Relaxed point defects in Ca2Bi2O5 (P-1)

Each is one defect in a periodic cell, named by the atoms that it adds and removes. Nearby atoms may have rearranged, and its site needn't be the most stable one. Unless it was free, the lattice is the bulk crystal's, which may come from another functional.

One Ca vacancy (Bi12Ca11O30, charge -2), loosely relaxed in r2SCAN:
53
Lattice="10.1114 0.036 0.0249 -0.625 10.1455 0.0053 -4.7661 -3.4597 8.722" pbc="T T T"
Bi 2.502 5.642 0.079
O 6.202 9.293 0.058
Ca 8.416 0.918 0.228
O 7.556 6.601 0.307
O 3.15 8.151 0.602
O 8.707 3.949 0.696
O 0.341 0.714 1.117
Ca 5.282 1.068 1.296
Ca -0.493 6.312 1.43
Bi 6.206 7.902 1.619
O 0.648 8.245 1.929
O 1.821 5.577 2.046
O 7.386 1.425 2.342
O 4.289 2.697 2.418
Bi 2.737 8.182 2.647
O 7.953 8.542 2.553
O 5.513 -0.732 2.854
Bi 0.376 -0.213 2.914
Ca -1.572 3.266 2.961
Bi 4.563 4.625 2.993
O 2.614 -0.065 3.281
O -0.785 5.362 3.546
O 6.556 4.456 3.666
O 0.918 2.478 3.977
Bi 7.01 0.324 4.137
Ca 1.309 4.874 4.215
Ca 3.314 1.801 4.353
Bi -2.29 6.412 4.638
O 3.698 4.162 4.891
O -1.873 2.302 5.096
O 5.456 1.348 5.161
O 2.126 6.575 5.685
Bi 0.096 2.094 5.838
Ca 6.303 3.448 5.783
Bi 4.437 7.095 5.794
O -0.713 7.414 5.845
Bi 1.92 -1.627 6.064
O -3.144 -1.995 6.257
O 0.598 4.038 6.376
O -2.596 5.24 6.402
O 2.778 1.353 6.682
O 4.102 -1.478 6.8
Ca 2.737 4.468 7.143
Bi -1.489 -1.157 7.243
Ca 5.118 0.534 7.338
Ca -0.587 5.678 7.47
O 4.419 5.938 7.494
O -4.116 2.795 8.04
O 1.597 -1.387 8.141
O -2.901 0.201 8.236
Ca -3.66 5.964 8.548
O -1.249 -2.714 8.574
Bi 2.113 1.076 8.647

One Bi vacancy (Bi11Ca12O30, charge -3), loosely relaxed in r2SCAN:
53
Lattice="10.1114 0.036 0.0249 -0.625 10.1455 0.0053 -4.7661 -3.4597 8.722" pbc="T T T"
Bi 2.712 5.753 0.147
O 6.063 9.309 0.074
Ca 8.422 0.829 0.254
O 7.442 6.619 0.3
O 3.231 7.818 0.286
O 8.741 4.008 0.713
O 0.338 0.704 1.208
Ca 5.337 1.023 1.291
Ca -0.561 6.297 1.328
Bi 5.876 7.914 1.635
Ca 1.887 2.284 1.772
O 0.57 8.133 1.859
O 1.984 5.273 2.063
O 7.402 1.476 2.3
O 4.155 2.655 2.417
O 7.673 8.48 2.572
O 5.563 -0.642 2.926
Bi 0.371 -0.487 2.933
Ca -1.654 3.366 2.954
Bi 4.485 4.604 3.076
O 2.179 0.51 3.446
O -0.895 5.519 3.466
O 0.614 2.985 3.569
O 6.501 4.446 3.694
Bi 7.187 0.236 4.048
Ca 1.188 5.161 4.172
Ca 3.669 1.637 4.55
Bi -2.37 6.515 4.601
O 3.76 4.032 4.979
O -1.766 2.361 5.127
O 5.718 1.258 5.268
Bi 0.276 2.128 5.434
Ca 6.42 3.415 5.818
O 2.173 6.568 5.761
O -0.707 7.415 5.803
Bi 4.489 7.099 5.857
Bi 1.977 -1.625 6.045
O -3.142 -1.858 6.163
O 0.671 4.014 6.246
O -2.672 5.324 6.372
O 2.987 1.333 6.726
O 4.141 -1.488 6.866
Ca 2.728 4.479 7.137
Bi -1.487 -1.16 7.268
Ca 5.276 0.478 7.41
Ca -0.603 5.59 7.366
O 4.451 5.935 7.563
O 1.596 -1.431 8.108
O -3.978 2.722 8.072
O -2.883 -0.079 8.475
Bi 2.144 1.103 8.603
Ca -3.551 5.697 8.644
O -1.34 -2.697 8.677

One interstitial O atom (Bi12Ca12O31, charge -2), loosely relaxed in r2SCAN:
55
Lattice="10.1114 0.036 0.0249 -0.625 10.1455 0.0053 -4.7661 -3.4597 8.722" pbc="T T T"
O 6.181 9.024 0.024
Bi 6.932 4.457 0.054
Ca 8.304 0.688 0.296
O 7.607 6.476 0.527
O 3.114 8.216 0.626
O 8.983 3.951 0.792
O 4.856 5.264 0.786
O 0.311 0.786 1.226
Ca 5.125 1.17 1.382
Ca -0.36 6.12 1.397
Ca 1.84 2.484 1.58
Bi 6.196 7.764 1.658
O 1.871 5.256 1.937
O 0.629 8.186 1.962
O 7.234 1.498 2.318
O 7.877 8.797 2.447
O 3.981 2.811 2.462
Bi 2.814 8.377 2.689
O 5.436 -0.673 2.812
Bi 0.3 -0.363 2.938
O 2.618 0.155 3.04
Ca -1.634 3.283 2.963
Bi 4.506 4.772 2.986
O 6.54 4.471 3.599
O -0.769 5.352 3.605
O 0.959 2.574 3.842
Bi 7.013 0.331 4.09
Ca 1.334 4.915 4.257
Ca 3.373 1.833 4.53
Bi -2.339 6.34 4.628
O -1.873 2.24 5.042
O 3.818 4.055 5.113
O 5.464 1.287 5.185
O 2.082 6.566 5.677
Bi 0.144 2.076 5.753
Ca 6.207 3.434 5.759
Bi 4.359 7.038 5.895
O -0.789 7.375 5.873
Bi 1.873 -1.688 6.115
O -3.215 -1.965 6.245
O 0.589 4.011 6.326
O -2.638 5.235 6.419
O 2.653 1.59 6.746
O 4.017 -1.5 6.898
Bi -1.49 -1.186 7.133
Ca 2.81 4.17 7.208
Ca 5.19 0.512 7.389
Ca -0.528 5.646 7.48
O 4.325 5.919 7.622
O -4.194 2.767 7.986
O 1.434 -1.804 8.125
O -2.818 0.154 8.296
Ca -3.692 5.844 8.542
O -1.521 -2.518 8.719
Bi -2.144 2.25 8.711

One interstitial O atom (Bi12Ca12O31, charge -1, atomic moments summing to 0.9 μB), loosely relaxed in r2SCAN:
55
Lattice="10.1114 0.036 0.0249 -0.625 10.1455 0.0053 -4.7661 -3.4597 8.722" pbc="T T T"
Bi 2.561 5.668 0.046
Ca 8.338 0.773 0.272
O 7.578 6.519 0.467
O 4.889 4.978 0.59
O 3.13 8.177 0.646
O 8.908 3.914 0.764
O 0.309 0.767 1.211
Ca 5.195 1.173 1.347
Ca -0.404 6.164 1.416
Ca 1.903 2.369 1.612
Bi 6.176 7.838 1.614
O 1.838 5.273 1.991
O 0.625 8.187 1.956
O 7.275 1.494 2.331
O 4.026 2.75 2.494
O 7.866 8.744 2.469
Bi 2.801 8.392 2.698
O 5.444 -0.669 2.814
Bi 0.285 -0.368 2.933
O 2.592 0.174 3.012
Ca -1.636 3.286 2.994
Bi 4.513 4.707 3.003
O 6.538 4.482 3.633
O -0.791 5.372 3.605
O 0.934 2.569 3.834
Bi 7.013 0.325 4.098
Ca 1.311 4.918 4.265
Ca 3.38 1.802 4.531
Bi -2.344 6.362 4.648
O -1.881 2.256 5.079
O 3.793 4.082 5.058
O 5.47 1.288 5.194
Bi 0.133 2.048 5.74
O 2.08 6.543 5.74
Ca 6.223 3.429 5.772
Bi 4.376 7.043 5.873
O -0.773 7.378 5.936
Bi 1.882 -1.677 6.086
O -3.235 -1.92 6.269
O 0.584 3.976 6.345
O -2.659 5.242 6.427
O 2.695 1.516 6.743
O 4.025 -1.502 6.86
Bi -1.488 -1.167 7.15
Ca 2.777 4.269 7.187
Ca 5.212 0.457 7.351
Ca -0.574 5.588 7.47
O 4.346 5.93 7.607
O -4.168 2.737 8.007
O 1.512 -1.474 8.142
O -2.841 0.13 8.363
Ca -3.689 5.859 8.549
O -1.477 -2.523 8.72
Bi 2.178 1.01 8.732
O 1.382 5.703 8.742

One interstitial Ca atom (Bi12Ca13O30, charge +2), loosely relaxed in r2SCAN:
55
Lattice="10.1114 0.036 0.0249 -0.625 10.1455 0.0053 -4.7661 -3.4597 8.722" pbc="T T T"
O 6.279 9.396 0.242
Ca 8.206 1.601 0.393
O 7.704 6.739 0.42
O 3.243 8.203 0.578
Ca 8.594 8.866 0.565
O 8.645 3.914 0.731
O 0.075 0.709 1.205
Ca 5.219 1.072 1.277
Ca 1.914 2.213 1.497
Ca -0.321 6.032 1.453
Bi 5.97 7.957 1.767
O 0.456 8.279 1.788
O 1.926 5.422 2.003
O 4.05 2.703 2.322
O 7.178 1.582 2.445
Bi 2.644 8.3 2.57
O 7.731 8.703 2.71
O 5.358 -0.708 2.9
O 2.524 0.166 2.868
Bi 4.539 4.623 2.927
Bi 0.352 -0.24 3.059
Ca -1.697 3.346 3.113
O -0.737 5.367 3.581
O 6.498 4.522 3.748
O 0.851 2.4 3.751
Bi 6.98 0.383 4.163
Ca 1.35 4.906 4.232
Ca 3.401 1.729 4.382
O 3.595 4.101 4.727
Bi -2.266 6.378 4.661
O -1.883 2.217 5.14
O 5.442 1.395 5.206
Bi 0.123 1.975 5.709
Ca 6.315 3.49 5.834
Bi 4.361 7.043 5.803
O 2.033 6.501 5.864
O -0.709 7.471 5.954
Bi 1.921 -1.655 6.076
O 0.702 3.871 6.303
O -3.142 -2.349 6.427
O -2.306 5.12 6.364
O 2.9 1.579 6.754
O 4.113 -1.534 6.913
Ca 2.895 3.995 6.865
Bi -1.521 -1.185 7.09
O 4.649 5.522 7.212
Ca 5.104 0.575 7.316
Ca -0.262 5.605 7.365
O -4.06 2.742 8.044
O 1.449 -1.214 8.093
Ca -3.386 5.889 8.214
O -2.948 0.104 8.358
O -1.434 -2.465 8.712
Bi 2.105 1.283 8.676
Bi -2.195 2.121 8.727

One interstitial Bi atom (Bi13Ca12O30, charge +5), loosely relaxed in r2SCAN:
55
Lattice="10.1114 0.036 0.0249 -0.625 10.1455 0.0053 -4.7661 -3.4597 8.722" pbc="T T T"
Bi 2.659 5.693 0.133
O 6.069 9.307 0.053
Ca 8.348 0.846 0.223
Bi 6.964 4.675 0.283
O 7.659 6.745 0.449
O 3.077 8.166 0.558
O 8.85 4.024 0.818
O 0.3 0.83 1.069
Ca 5.266 1.09 1.211
Ca -0.351 6.163 1.266
Ca 2.061 2.215 1.419
Bi 6.123 7.96 1.64
O 0.476 8.255 1.911
O 1.89 5.418 2.087
O 7.324 1.405 2.383
O 4.119 2.703 2.376
Bi 2.776 8.419 2.585
O 5.413 -0.665 2.841
Bi 0.328 -0.101 2.877
O 2.576 0.217 2.891
O 7.591 8.93 2.927
Ca -1.528 3.17 2.986
Bi 4.618 4.598 3.004
O 6.651 4.344 3.654
O -0.724 5.528 3.685
O 0.834 2.342 3.783
Bi 6.957 0.236 4.08
Ca 1.509 4.468 4.155
Bi 0.389 7.252 4.309
Ca 3.489 1.723 4.402
Bi -2.69 6.253 4.615
O 3.789 4.067 4.907
O -1.908 1.871 5.031
O 5.492 1.192 5.184
O 1.997 6.385 5.54
O -3.058 -1.226 5.697
Bi 4.113 6.96 5.691
Bi 0.102 1.958 5.769
Ca 6.29 3.297 5.792
O -1.037 7.305 5.838
O 0.522 3.917 6.261
Bi 2.181 -0.808 6.419
O -2.819 5.214 6.396
O 4.12 -1.481 6.823
O 2.803 1.205 6.865
Bi -1.353 -1.038 7.057
Ca 2.636 4.438 7.205
Ca 5.372 0.43 7.401
Ca -0.69 5.566 7.4
O 4.239 6.009 7.482
O -3.96 2.69 8.011
O 1.684 -1.127 8.369
O -2.673 0.14 8.354
O -1.49 -2.545 8.492
Ca -3.796 5.814 8.477

One interstitial Bi atom (Bi13Ca12O30, charge +3), loosely relaxed in r2SCAN:
55
Lattice="10.1114 0.036 0.0249 -0.625 10.1455 0.0053 -4.7661 -3.4597 8.722" pbc="T T T"
O 6.113 9.418 0.31
Ca 8.22 1.696 0.424
O 7.741 6.818 0.396
O 3.268 8.187 0.611
Bi 8.497 8.92 0.631
O 8.637 3.955 0.741
O 0.055 0.884 1.33
Ca 5.218 1.036 1.278
Ca 1.981 2.249 1.444
Ca -0.317 6.015 1.438
O 0.354 8.344 1.714
Bi 5.788 7.94 1.787
O 1.932 5.42 1.991
O 4.077 2.68 2.312
O 7.155 1.57 2.455
Bi 2.552 8.276 2.56
O 7.629 8.666 2.658
O 2.528 0.173 2.825
Bi 4.549 4.603 2.904
O 5.27 -0.778 2.962
Ca -1.723 3.347 3.128
Bi 0.414 -0.053 3.155
O -0.708 5.339 3.569
O 0.89 2.195 3.845
O 6.506 4.557 3.757
Bi 6.982 0.39 4.179
Ca 1.377 4.945 4.248
Ca 3.414 1.71 4.368
Bi -2.229 6.359 4.646
O 3.568 4.078 4.672
O -1.885 2.189 5.129
O 5.453 1.403 5.207
Bi 0.086 1.976 5.824
Ca 6.301 3.519 5.844
Bi 4.391 7.023 5.788
O 2.053 6.491 5.93
O -0.651 7.485 5.962
Bi 1.972 -1.647 6.09
O 0.745 3.875 6.274
O -2.239 5.09 6.336
O -3.119 -2.424 6.448
O 2.902 1.542 6.75
Ca 2.958 3.916 6.81
O 4.154 -1.573 6.957
Bi -1.512 -1.207 7.049
O 4.772 5.394 7.075
Ca 5.12 0.576 7.311
Ca -0.229 5.604 7.32
O -4.053 2.724 8.038
O 1.489 -1.079 8.108
Ca -3.341 5.872 8.163
O -2.922 0.105 8.318
O -1.408 -2.463 8.688
Bi 2.082 1.244 8.657
Bi -2.186 2.114 8.71

One interstitial Bi atom (Bi13Ca12O30, charge +4, atomic moments summing to 0.9 μB), loosely relaxed in r2SCAN:
55
Lattice="10.1114 0.036 0.0249 -0.625 10.1455 0.0053 -4.7661 -3.4597 8.722" pbc="T T T"
O 6.271 9.397 0.251
Ca 8.207 1.656 0.403
O 7.774 6.813 0.412
O 3.357 8.231 0.614
O 8.641 3.921 0.736
Bi 8.569 8.854 0.678
O 0.039 0.749 1.264
Ca 5.201 1.071 1.289
Ca 1.967 2.248 1.446
Ca -0.289 5.958 1.436
Bi 5.793 7.928 1.726
O 0.382 8.302 1.704
O 1.963 5.437 1.997
O 4.055 2.704 2.331
O 7.159 1.56 2.441
Bi 2.606 8.283 2.556
O 7.651 8.656 2.654
O 2.54 0.169 2.816
O 5.302 -0.797 2.925
Bi 4.549 4.622 2.93
Ca -1.724 3.345 3.118
Bi 0.439 -0.069 3.167
O -0.709 5.338 3.579
O 0.851 2.164 3.789
O 6.514 4.56 3.761
Bi 6.992 0.385 4.168
Ca 1.388 4.982 4.246
Ca 3.415 1.726 4.378
Bi -2.245 6.353 4.635
O 3.605 4.109 4.729
O -1.893 2.17 5.117
O 5.454 1.381 5.189
Bi 0.082 1.976 5.802
Ca 6.338 3.475 5.823
Bi 4.343 7.065 5.843
O 2.016 6.542 5.916
O -0.682 7.509 5.964
Bi 1.918 -1.607 6.079
O 0.73 3.88 6.237
O -2.265 5.102 6.34
O -3.157 -2.432 6.464
O 2.874 1.541 6.75
Ca 2.914 3.907 6.836
O 4.112 -1.512 6.928
Bi -1.552 -1.202 7.049
Ca 5.107 0.595 7.308
O 4.635 5.496 7.283
Ca -0.214 5.625 7.286
O -4.044 2.746 8.029
O 1.473 -1.059 8.12
Ca -3.314 5.874 8.19
O -2.947 0.113 8.334
O -1.417 -2.445 8.695
Bi 2.079 1.189 8.655
Bi -2.187 2.105 8.707

O in place of one Ca atom (Bi12Ca11O31, charge +2), loosely relaxed in r2SCAN:
54
Lattice="10.1114 0.036 0.0249 -0.625 10.1455 0.0053 -4.7661 -3.4597 8.722" pbc="T T T"
Bi 6.921 4.607 0.032
O 6.182 9.283 0.111
Ca 8.302 1.002 0.189
Bi 2.677 5.723 0.203
O 7.669 6.649 0.507
O 3.139 7.85 0.537
O 8.751 3.891 0.659
O 0.524 1.096 0.963
O 1.278 2.405 1.201
Ca 5.189 1.11 1.319
Ca -0.36 6.173 1.401
Bi 6.174 7.975 1.729
O 0.57 8.36 1.84
O 1.909 5.705 2.131
O 7.335 1.408 2.34
O 4.276 2.791 2.429
Bi 2.643 8.137 2.653
O 5.441 -0.741 2.887
Bi 0.557 0.028 2.903
Ca -1.498 3.185 2.956
O 7.62 8.954 3.018
Bi 4.701 4.662 3.072
O 2.662 0.016 3.172
O -0.72 5.331 3.573
O 6.7 4.401 3.701
O 0.958 2.342 3.997
Bi 6.999 0.26 4.105
Ca 1.37 4.806 4.242
Ca 3.388 1.85 4.355
Bi -2.28 6.318 4.589
O -1.842 1.798 4.989
O 3.814 4.221 4.977
O 5.481 1.277 5.124
O 2.106 6.642 5.578
Ca 6.429 3.308 5.747
O -3.074 -1.119 5.82
Bi 4.256 7.038 5.786
Bi 0.254 1.982 5.928
O -0.8 7.538 5.901
Bi 1.885 -1.527 6.055
O 0.633 3.975 6.369
O -2.573 5.186 6.372
O 2.635 1.522 6.706
O 4.021 -1.46 6.776
Ca 2.789 4.368 7.248
Bi -1.346 -1.207 7.256
Ca 5.213 0.415 7.284
Ca -0.533 5.647 7.433
O 4.344 6.05 7.6
O -3.927 2.604 8.012
O 1.508 -1.372 8.119
Ca -3.638 5.769 8.42
O -1.306 -2.867 8.492
O -3.184 -0.496 8.655

O in place of one Ca atom (Bi12Ca11O31, charge +4, atomic moments summing to 1.7 μB), loosely relaxed in r2SCAN:
54
Lattice="10.1114 0.036 0.0249 -0.625 10.1455 0.0053 -4.7661 -3.4597 8.722" pbc="T T T"
Bi 2.7 5.706 0.027
O 6.101 9.256 0.103
Ca 8.377 0.95 0.205
O 7.388 6.576 0.33
O 8.601 3.574 0.614
O 3.092 8.146 0.7
O 0.283 0.504 1.233
Ca 5.283 0.973 1.213
Ca 1.956 2.097 1.462
Bi 6.198 7.841 1.61
O -0.361 6.622 2.091
O 2.614 5.391 2.211
O 7.268 1.421 2.366
O 4.055 2.525 2.375
O 0.385 7.742 2.424
Ca -1.63 3.257 2.843
Bi 2.952 8.27 2.779
Bi 4.56 4.437 2.947
O 5.384 -0.65 2.955
O 2.473 -0.068 2.955
O 7.593 8.934 2.95
Bi 0.259 -0.216 3.121
O -0.568 5.808 3.156
O 6.61 4.473 3.609
O 0.918 2.431 3.747
Bi 6.977 0.301 4.105
Ca 1.468 4.908 4.201
Ca 3.431 1.625 4.472
Bi -2.397 6.803 4.758
O -1.849 1.91 4.919
O 3.747 4.087 4.859
O 5.554 1.268 5.243
O -2.759 -1.352 5.6
Bi 0.215 2.069 5.734
Ca 6.383 3.465 5.746
O 2.182 6.57 5.657
Bi 4.32 6.971 5.807
O -0.744 7.519 5.888
Bi 2.034 -1.555 6.06
O 0.471 4.089 6.154
O -2.776 5.473 6.362
O 2.659 1.327 6.668
O 4.169 -1.462 6.769
Bi -1.244 -0.984 7.242
Ca 2.676 4.413 7.188
Ca -0.664 5.687 7.437
Ca 5.181 0.626 7.501
O 4.317 5.937 7.562
O -3.85 2.935 7.997
O 1.483 -1.475 8.065
O -2.811 0.164 8.439
O -1.537 -2.573 8.548
Ca -3.793 5.549 8.557
Bi 2.078 1.026 8.695

O in place of one Ca atom (Bi12Ca11O31, charge -2), loosely relaxed in r2SCAN:
54
Lattice="10.1114 0.036 0.0249 -0.625 10.1455 0.0053 -4.7661 -3.4597 8.722" pbc="T T T"
O 5.984 9.316 0.028
Bi 2.645 5.542 0.12
O 7.479 6.605 0.244
Ca 8.411 0.75 0.435
O 8.835 4.02 0.613
O 3.361 7.888 0.747
Ca -0.439 6.329 1.172
Ca 5.28 1.081 1.261
Ca 2.012 1.92 1.439
Bi 6.084 7.925 1.564
O -0.1 1.256 1.914
O 1.837 5.468 2.017
O 0.565 8.13 2.141
O 7.153 1.598 2.307
O 7.846 8.889 2.315
O 4.058 2.737 2.389
Bi 2.689 8.282 2.693
O 5.472 -0.707 2.844
Ca -1.443 3.166 2.804
O 2.574 0.149 2.927
Bi 0.237 -0.415 3.121
Bi 4.551 4.619 3.14
O -0.784 5.352 3.359
O 6.606 4.465 3.519
Bi 7.049 0.356 4.036
O 1.232 2.685 4.035
Ca 1.231 5.024 4.206
Bi -2.254 6.392 4.407
Ca 3.419 1.748 4.495
O -1.754 2.299 4.974
O 4.014 4.016 5.095
O 5.533 1.287 5.174
Ca 6.369 3.399 5.733
O 2.243 6.418 5.738
Bi 0.193 2.156 5.774
O -0.726 7.399 5.794
O -3.073 -1.575 6.047
Bi 2.181 -1.775 6.092
O -2.736 5.342 6.142
Bi 4.958 6.986 6.244
O 0.444 4.118 6.386
O 2.826 1.207 6.661
O 4.257 -1.664 6.977
Bi -1.265 -1.14 7.073
Ca 2.605 4.551 7.114
Ca 5.305 0.396 7.313
Ca -0.952 5.644 7.525
O -3.927 2.575 7.935
O 1.654 -1.452 8.102
O 4.265 5.684 8.128
O -4.659 6.596 8.239
O -2.734 -0.004 8.434
O -1.287 -2.556 8.569
Bi 2.177 1.024 8.635

O in place of one Ca atom (Bi12Ca11O31, charge -4), loosely relaxed in r2SCAN:
54
Lattice="10.1114 0.036 0.0249 -0.625 10.1455 0.0053 -4.7661 -3.4597 8.722" pbc="T T T"
O 6.054 9.45 0.043
Ca 8.261 1.042 0.249
O 8.524 3.547 0.487
O 7.403 6.469 0.457
Bi 1.418 5.769 0.632
O 3.314 8.667 0.611
Ca 5.067 0.937 1.129
O 0.226 0.797 1.209
Bi 6.134 7.951 1.48
Ca 1.796 2.427 1.564
O 0.706 8.127 1.759
O 0.602 4.46 2.014
O 7.206 1.668 2.297
O 3.992 2.689 2.307
O 7.789 8.862 2.382
Bi 2.861 8.399 2.634
O 2.966 5.931 2.674
Bi 0.325 -0.489 2.823
Bi 4.712 4.602 2.847
O 5.502 -0.607 2.882
O 2.539 0.201 2.918
Ca -1.383 3.525 2.884
O 6.806 4.585 3.739
O 1.162 2.49 3.925
Bi 7.096 0.416 3.975
Ca 1.512 4.88 4.185
Ca 3.459 1.756 4.355
O -0.652 5.202 4.498
Bi -2.337 6.351 4.683
O 4.002 4.113 4.842
O -1.686 2.331 4.992
O 5.553 1.346 5.106
Bi 0.268 1.984 5.735
Ca 6.446 3.405 5.707
O 1.927 6.586 5.712
Bi 4.244 7.02 5.788
Bi 1.778 -1.61 6.002
O -0.888 7.584 6.042
O -3.389 -1.844 6.255
O 0.951 3.759 6.548
O -2.717 5.334 6.517
O 2.823 1.369 6.644
O 3.932 -1.502 6.744
Bi -1.662 -0.979 7.07
Ca -0.349 5.507 7.103
Ca 5.049 0.482 7.219
Ca 3.362 3.839 7.219
O 4.328 5.949 7.535
O 5.397 2.781 7.71
O 1.385 -1.374 8.049
O -2.962 0.389 8.329
Ca -3.655 6.037 8.483
Bi 2.033 0.986 8.599
O -1.707 -2.236 8.689

O in place of one Ca atom (Bi12Ca11O31, charge +1, atomic moments summing to 0.9 μB), loosely relaxed in r2SCAN:
54
Lattice="10.1114 0.036 0.0249 -0.625 10.1455 0.0053 -4.7661 -3.4597 8.722" pbc="T T T"
O 1.391 3.116 0.147
O 6.256 9.296 0.053
Ca 8.339 1.027 0.159
Bi 2.603 5.8 0.178
O 7.612 6.569 0.324
O 3.266 7.835 0.467
O 8.627 3.789 0.677
O 0.574 1.164 0.96
O 1.265 2.386 1.23
Ca 5.354 1.133 1.331
Ca -0.457 6.544 1.481
Bi 6.347 7.912 1.601
O 0.806 8.565 1.663
O 1.838 5.789 2.108
O 7.469 1.365 2.361
O 4.235 2.74 2.411
O 8.206 8.496 2.437
Bi 2.839 8.235 2.632
O 5.412 -0.694 2.783
Bi 0.431 -0.176 2.879
Ca -1.556 3.287 2.977
Bi 4.586 4.644 3.04
O -0.767 5.44 3.545
O 2.501 -0.193 3.636
O 6.592 4.455 3.681
O 0.871 2.45 3.917
Bi 7.008 0.33 4.156
Ca 1.321 4.902 4.219
Ca 3.315 1.831 4.363
Bi -2.352 6.347 4.61
O 3.743 4.185 4.944
O -1.887 2.143 5.068
O 5.451 1.333 5.157
O 2.083 6.671 5.641
Bi 0.126 2.035 5.82
Ca 6.363 3.375 5.753
Bi 4.365 7.094 5.825
O -0.823 7.569 5.897
Bi 1.962 -1.469 6.041
O 0.653 3.972 6.339
O -2.471 5.135 6.339
O -3.115 -2.296 6.541
O 2.711 1.333 6.711
O 4.09 -1.397 6.759
Ca 2.78 4.421 7.16
Bi -1.379 -1.399 7.273
Ca 4.925 0.666 7.332
Ca -0.454 5.628 7.431
O 4.325 6.041 7.61
O -4.043 2.696 8.045
O 1.561 -1.313 8.156
Ca -3.585 5.92 8.231
O -1.128 -2.904 8.654
Bi 2.04 1.049 8.713

O in place of one Ca atom (Bi12Ca11O31, charge -1, atomic moments summing to 0.9 μB), loosely relaxed in r2SCAN:
54
Lattice="10.1114 0.036 0.0249 -0.625 10.1455 0.0053 -4.7661 -3.4597 8.722" pbc="T T T"
Bi 2.669 5.539 0.105
O 6.006 9.322 0.064
Ca 8.372 0.836 0.399
O 7.519 6.648 0.365
O 8.84 4 0.616
O 3.38 7.915 0.754
Ca 5.244 1.073 1.221
Ca -0.384 6.251 1.21
Ca 2.007 1.87 1.357
Bi 6.016 7.936 1.6
O -0.113 1.246 1.875
O 1.87 5.533 2.02
O 0.456 8.152 2.15
O 7.118 1.599 2.309
O 4.036 2.706 2.373
O 7.666 9.028 2.606
Bi 2.595 8.236 2.669
Ca -1.413 3.132 2.824
O 5.418 -0.698 2.88
O 2.538 0.136 2.899
Bi 4.589 4.578 3.113
Bi 0.269 -0.333 3.174
O -0.721 5.285 3.385
O 6.64 4.404 3.511
Bi 6.99 0.343 3.992
O 1.2 2.62 4.047
Ca 1.296 4.972 4.233
Bi -2.208 6.335 4.391
Ca 3.394 1.742 4.475
O -1.765 2.094 4.956
O 4.021 4.008 5.073
O 5.518 1.266 5.176
Ca 6.373 3.386 5.732
Bi 0.228 2.109 5.822
O 2.271 6.42 5.767
O -0.702 7.396 5.782
O -3.062 -1.487 5.906
Bi 2.154 -1.784 6.079
O -2.654 5.267 6.111
Bi 4.92 7.045 6.193
O 0.484 4.084 6.402
O 2.783 1.343 6.685
O 4.255 -1.611 6.945
Bi -1.246 -1.123 7.017
Ca 2.654 4.536 7.168
Ca 5.328 0.408 7.329
Ca -0.923 5.634 7.505
O -3.913 2.568 7.933
O 1.647 -1.429 8.094
O 4.266 5.808 8.147
O -4.604 6.64 8.165
O -2.714 -0.003 8.41
O -1.293 -2.557 8.501
Bi 2.188 1.075 8.672

O in place of one Ca atom (Bi12Ca11O31, charge -3, atomic moments summing to 0.9 μB), loosely relaxed in r2SCAN:
54
Lattice="10.1114 0.036 0.0249 -0.625 10.1455 0.0053 -4.7661 -3.4597 8.722" pbc="T T T"
O 6.053 9.428 0.051
Ca 8.262 1.01 0.233
O 8.557 3.535 0.499
O 7.392 6.451 0.465
Bi 1.449 5.786 0.571
O 3.304 8.689 0.574
Ca 5.082 0.921 1.119
O 0.215 0.805 1.221
Bi 6.119 7.922 1.482
Ca 1.787 2.426 1.559
O 0.692 8.129 1.702
O 0.709 4.519 2.031
O 7.166 1.652 2.275
O 3.99 2.651 2.336
O 7.766 8.842 2.388
Bi 2.844 8.422 2.585
Bi 0.294 -0.523 2.8
Ca -1.337 3.51 2.849
O 3.226 6.046 2.805
O 5.449 -0.634 2.903
O 2.537 0.188 2.938
Bi 4.721 4.508 2.953
O 6.757 4.547 3.656
O 1.155 2.489 3.918
Bi 7.073 0.423 3.967
Ca 1.493 4.897 4.217
Ca 3.436 1.709 4.401
O -0.702 5.198 4.428
Bi -2.326 6.414 4.695
O 4.018 4.057 4.905
O -1.695 2.329 4.952
O 5.548 1.353 5.121
Bi 0.257 2.014 5.736
Ca 6.46 3.39 5.721
O 1.91 6.611 5.695
Bi 4.242 7.031 5.791
Bi 1.783 -1.585 5.993
O -0.914 7.583 6.008
O -3.39 -1.839 6.279
O 0.962 3.813 6.483
O -2.734 5.339 6.483
O 3.917 -1.488 6.728
O 2.801 1.355 6.68
Bi -1.658 -0.963 7.074
Ca -0.35 5.526 7.121
Ca 5.053 0.458 7.22
Ca 3.352 3.846 7.249
O 4.3 5.966 7.544
O 5.421 2.774 7.74
O 1.373 -1.378 8.035
O -2.967 0.4 8.316
Ca -3.672 6.071 8.453
Bi 2.041 0.953 8.638
O -1.699 -2.216 8.695
